Relaxed structures from a DFT study of the Au adatom on Al/Au-terminated fluorite AuAl2(110)

They can include metastable forms and reference structures, such as a clean host or a free molecule. Learned potentials proposed many of the starting structures, and made any amorphous part.

A slab (40 Al and 21 Au atoms), relaxed in r2SCAN with the first 24 atoms held:
61
Lattice="8.5024 -6.0121 0 8.5024 6.0121 0 0 0 24" pbc="T T F"
Al 6.377 -4.509 6.5
Al 2.126 -1.503 6.5
Al 6.377 -1.503 6.5
Al 10.628 -1.503 6.5
Au 0 0 6.5
Au 4.251 0 6.5
Au 8.502 0 6.5
Au 12.754 0 6.5
Al 2.126 1.503 6.5
Al 6.377 1.503 6.5
Al 10.628 1.503 6.5
Al 6.377 4.509 6.5
Al 8.502 -4.509 8.626
Au 6.377 -3.006 8.626
Au 10.628 -3.006 8.626
Al 4.251 -1.503 8.626
Al 8.502 -1.503 8.626
Al 12.754 -1.503 8.626
Al 4.251 1.503 8.626
Al 8.502 1.503 8.626
Al 12.754 1.503 8.626
Au 6.377 3.006 8.626
Au 10.628 3.006 8.626
Al 8.502 4.509 8.626
Al 2.13 -1.498 10.748
Al 6.378 -1.465 10.715
Al 10.627 -1.465 10.715
Al 14.876 -1.498 10.748
Au 8.503 0.015 10.726
Al 2.124 1.465 10.715
Al 6.374 1.498 10.748
Al 10.632 1.497 10.748
Al 14.881 1.465 10.715
Au 8.503 5.997 10.726
Au 4.252 0 10.753
Au 12.754 0 10.753
Al 8.503 -4.473 12.788
Au 6.357 -3.006 12.778
Au 10.648 -3.006 12.778
Al 8.503 -1.539 12.788
Al 4.255 -1.525 12.873
Al 12.75 -1.524 12.873
Al 4.248 1.524 12.873
Al 8.504 1.506 12.86
Al 12.757 1.525 12.873
Au 6.386 3.006 12.865
Au 10.621 3.006 12.864
Al 8.504 4.506 12.861
Au 8.503 -5.982 14.924
Au 8.503 -0.03 14.924
Al 6.36 -4.486 15.002
Al 10.646 -4.486 15.002
Al 2.128 -1.468 14.956
Al 6.36 -1.527 15.002
Al 10.646 -1.527 15.002
Al 14.878 -1.466 14.953
Au 4.252 -0.001 14.966
Au 12.754 0 14.966
Al 6.375 1.466 14.953
Al 10.631 1.467 14.955
Au 8.503 -3.006 15.581

A slab (40 Al and 21 Au atoms), relaxed in r2SCAN with the first 24 atoms held:
61
Lattice="8.5024 -6.0121 0 8.5024 6.0121 0 0 0 24" pbc="T T F"
Al 6.377 -4.509 6.5
Al 2.126 -1.503 6.5
Al 6.377 -1.503 6.5
Al 10.628 -1.503 6.5
Au 0 0 6.5
Au 4.251 0 6.5
Au 8.502 0 6.5
Au 12.754 0 6.5
Al 2.126 1.503 6.5
Al 6.377 1.503 6.5
Al 10.628 1.503 6.5
Al 6.377 4.509 6.5
Al 8.502 -4.509 8.626
Au 6.377 -3.006 8.626
Au 10.628 -3.006 8.626
Al 4.251 -1.503 8.626
Al 8.502 -1.503 8.626
Al 12.754 -1.503 8.626
Al 4.251 1.503 8.626
Al 8.502 1.503 8.626
Al 12.754 1.503 8.626
Au 6.377 3.006 8.626
Au 10.628 3.006 8.626
Al 8.502 4.509 8.626
Al 6.378 -1.454 10.699
Al 10.63 -1.445 10.68
Au 8.512 0.03 10.728
Al 2.122 1.45 10.702
Al 14.875 1.461 10.703
Au 8.495 5.979 10.726
Au 4.246 0.003 10.76
Au 12.752 0.003 10.75
Al 6.371 1.498 10.757
Al 10.635 1.532 10.785
Al 6.371 4.497 10.76
Al 10.627 4.496 10.774
Al 8.478 -4.448 12.73
Au 10.634 -2.965 12.698
Al 8.481 -1.555 12.742
Au 6.336 -2.997 12.751
Al 12.784 -1.538 12.842
Al 4.256 -1.516 12.858
Al 4.223 1.539 12.913
Al 8.526 1.472 12.895
Al 12.752 1.527 12.855
Au 6.405 2.968 12.905
Al 8.481 4.521 12.888
Au 10.617 3.041 12.994
Al 2.078 -1.057 14.788
Al 10.608 1.233 14.824
Au 8.36 -5.826 14.916
Al 14.91 -1.456 14.946
Al 6.537 1.354 14.936
Al 6.206 -4.374 15.035
Al 10.877 -1.692 15.041
Al 6.314 -1.604 15.024
Au 8.574 -0.299 14.951
Au 4.379 -0.011 14.971
Au 12.8 -0.033 14.957
Au 10.765 -4.273 15.273
Al 8.552 -3.076 15.504

A slab (40 Al and 21 Au atoms), relaxed in r2SCAN with the first 24 atoms held:
61
Lattice="8.5024 -6.0121 0 8.5024 6.0121 0 0 0 24" pbc="T T F"
Al 6.377 -4.509 6.5
Al 2.126 -1.503 6.5
Al 6.377 -1.503 6.5
Al 10.628 -1.503 6.5
Au 0 0 6.5
Au 4.251 0 6.5
Au 8.502 0 6.5
Au 12.754 0 6.5
Al 2.126 1.503 6.5
Al 6.377 1.503 6.5
Al 10.628 1.503 6.5
Al 6.377 4.509 6.5
Al 8.502 -4.509 8.626
Au 6.377 -3.006 8.626
Au 10.628 -3.006 8.626
Al 4.251 -1.503 8.626
Al 8.502 -1.503 8.626
Al 12.754 -1.503 8.626
Al 4.251 1.503 8.626
Al 8.502 1.503 8.626
Al 12.754 1.503 8.626
Au 6.377 3.006 8.626
Au 10.628 3.006 8.626
Al 8.502 4.509 8.626
Al 10.621 -1.457 10.705
Al 14.876 -1.465 10.715
Au 0 0 10.727
Au 4.257 -0.026 10.739
Au 12.747 0.026 10.739
Al 2.128 1.464 10.714
Al 6.383 1.458 10.706
Al 6.393 -4.516 10.754
Al 6.405 -1.513 10.761
Au 8.502 0 10.756
Al 10.6 1.512 10.759
Al 10.611 4.515 10.754
Au 10.62 -2.991 12.763
Al 12.739 -1.553 12.802
Al 4.294 -1.521 12.822
Al 12.709 1.519 12.823
Al 4.265 1.553 12.801
Au 6.385 2.991 12.765
Al 8.576 -4.533 12.862
Au 6.405 -3.05 12.894
Al 8.506 -1.545 12.859
Al 8.497 1.544 12.858
Au 10.598 3.048 12.892
Al 8.429 4.534 12.864
Au 1.338 -0.327 14.714
Au 15.66 0.333 14.71
Au 12.816 -0.109 14.91
Au 8.501 0.001 14.92
Au 4.184 0.11 14.909
Al 10.645 -1.469 14.997
Al 6.302 -1.389 14.985
Al 10.7 1.39 14.986
Al 6.356 1.47 14.998
Al 10.953 -4.078 15.124
Al 6.052 4.082 15.124
Al 3.078 -2.147 15.311
Al 13.916 2.15 15.313

A slab (40 Al and 21 Au atoms), relaxed in r2SCAN with the first 24 atoms held:
61
Lattice="8.5024 -6.0121 0 8.5024 6.0121 0 0 0 24" pbc="T T F"
Al 6.377 -4.509 6.5
Al 2.126 -1.503 6.5
Al 6.377 -1.503 6.5
Al 10.628 -1.503 6.5
Au 0 0 6.5
Au 4.251 0 6.5
Au 8.502 0 6.5
Au 12.754 0 6.5
Al 2.126 1.503 6.5
Al 6.377 1.503 6.5
Al 10.628 1.503 6.5
Al 6.377 4.509 6.5
Al 8.502 -4.509 8.626
Au 6.377 -3.006 8.626
Au 10.628 -3.006 8.626
Al 4.251 -1.503 8.626
Al 8.502 -1.503 8.626
Al 12.754 -1.503 8.626
Al 4.251 1.503 8.626
Al 8.502 1.503 8.626
Al 12.754 1.503 8.626
Au 6.377 3.006 8.626
Au 10.628 3.006 8.626
Al 8.502 4.509 8.626
Au 8.496 -5.986 10.739
Al 2.122 -1.464 10.715
Al 14.872 -1.457 10.704
Au 4.251 0 10.727
Au 8.508 -0.026 10.739
Al 6.379 1.465 10.714
Al 10.634 1.458 10.706
Al 6.36 -1.496 10.754
Al 10.655 -1.512 10.76
Au 12.753 0 10.756
Al 2.142 1.497 10.755
Al 14.851 1.512 10.759
Al 8.457 -4.493 12.822
Al 8.545 -1.52 12.823
Al 8.516 1.554 12.8
Au 6.368 3.023 12.763
Au 10.635 2.992 12.765
Al 8.488 4.461 12.802
Au 6.346 -2.962 12.892
Au 10.656 -3.049 12.895
Al 4.177 -1.477 12.864
Al 12.756 -1.544 12.859
Al 4.325 1.48 12.862
Al 12.748 1.545 12.858
Au 5.588 -0.322 14.713
Au 2.905 0.336 14.709
Au 12.75 0.002 14.92
Au 8.434 0.112 14.909
Au 8.564 5.904 14.911
Al 14.894 -1.466 14.996
Al 10.552 -1.387 14.986
Al 14.949 1.392 14.985
Al 10.606 1.472 14.998
Al 6.702 1.937 15.125
Al 10.303 4.084 15.124
Al 9.663 -3.86 15.314
Al 7.327 -2.145 15.312

A slab (60 Al and 30 Au atoms), relaxed in r2SCAN with the first 36 atoms held:
90
Lattice="12.7536 0 0 0 12.0242 0 0 0 24" pbc="T T F"
Au 0 0 6.5
Au 4.251 0 6.5
Au 8.502 0 6.5
Al 2.126 1.503 6.5
Al 6.377 1.503 6.5
Al 10.628 1.503 6.5
Al 2.126 4.509 6.5
Al 6.377 4.509 6.5
Al 10.628 4.509 6.5
Au 0 6.012 6.5
Au 4.251 6.012 6.5
Au 8.502 6.012 6.5
Al 2.126 7.515 6.5
Al 6.377 7.515 6.5
Al 10.628 7.515 6.5
Al 2.126 10.521 6.5
Al 6.377 10.521 6.5
Al 10.628 10.521 6.5
Al 0 1.503 8.626
Al 4.251 1.503 8.626
Al 8.502 1.503 8.626
Au 2.126 3.006 8.626
Au 6.377 3.006 8.626
Au 10.628 3.006 8.626
Al 0 4.509 8.626
Al 4.251 4.509 8.626
Al 8.502 4.509 8.626
Al 0 7.515 8.626
Al 4.251 7.515 8.626
Al 8.502 7.515 8.626
Au 2.126 9.018 8.626
Au 6.377 9.018 8.626
Au 10.628 9.018 8.626
Al 0 10.521 8.626
Al 4.251 10.521 8.626
Al 8.502 10.521 8.626
Au 0 0 10.747
Au 4.251 0 10.747
Au 8.502 0 10.747
Al 2.126 1.478 10.738
Al 6.377 1.478 10.738
Al 10.628 1.478 10.738
Al 2.126 4.534 10.738
Al 6.377 4.534 10.738
Al 10.628 4.534 10.738
Au 0 6.012 10.747
Au 4.251 6.012 10.747
Au 8.502 6.012 10.747
Al 2.126 7.49 10.738
Al 6.377 7.49 10.738
Al 10.628 7.49 10.738
Al 2.126 10.546 10.738
Al 6.377 10.546 10.738
Al 10.628 10.546 10.738
Au 2.126 3.006 12.837
Au 6.377 3.006 12.837
Au 10.628 3.006 12.837
Au 2.126 9.018 12.837
Au 6.377 9.018 12.837
Au 10.628 9.018 12.837
Al 0 1.523 12.866
Al 4.251 1.523 12.866
Al 8.502 1.523 12.866
Al 0 4.489 12.866
Al 4.251 4.489 12.866
Al 8.502 4.489 12.866
Al 0 7.535 12.866
Al 4.251 7.535 12.866
Al 8.502 7.535 12.866
Al 0 10.501 12.866
Al 4.251 10.501 12.866
Al 8.502 10.501 12.866
Au 0 0 14.941
Au 4.251 0 14.941
Au 8.502 0 14.941
Au 0 6.012 14.941
Au 4.251 6.012 14.941
Au 8.502 6.012 14.941
Al 2.126 1.502 14.975
Al 6.377 1.502 14.975
Al 10.628 1.502 14.975
Al 2.126 4.51 14.975
Al 6.377 4.51 14.975
Al 10.628 4.51 14.975
Al 2.126 7.514 14.975
Al 6.377 7.514 14.975
Al 10.628 7.514 14.975
Al 2.126 10.522 14.975
Al 6.377 10.522 14.975
Al 10.628 10.522 14.975
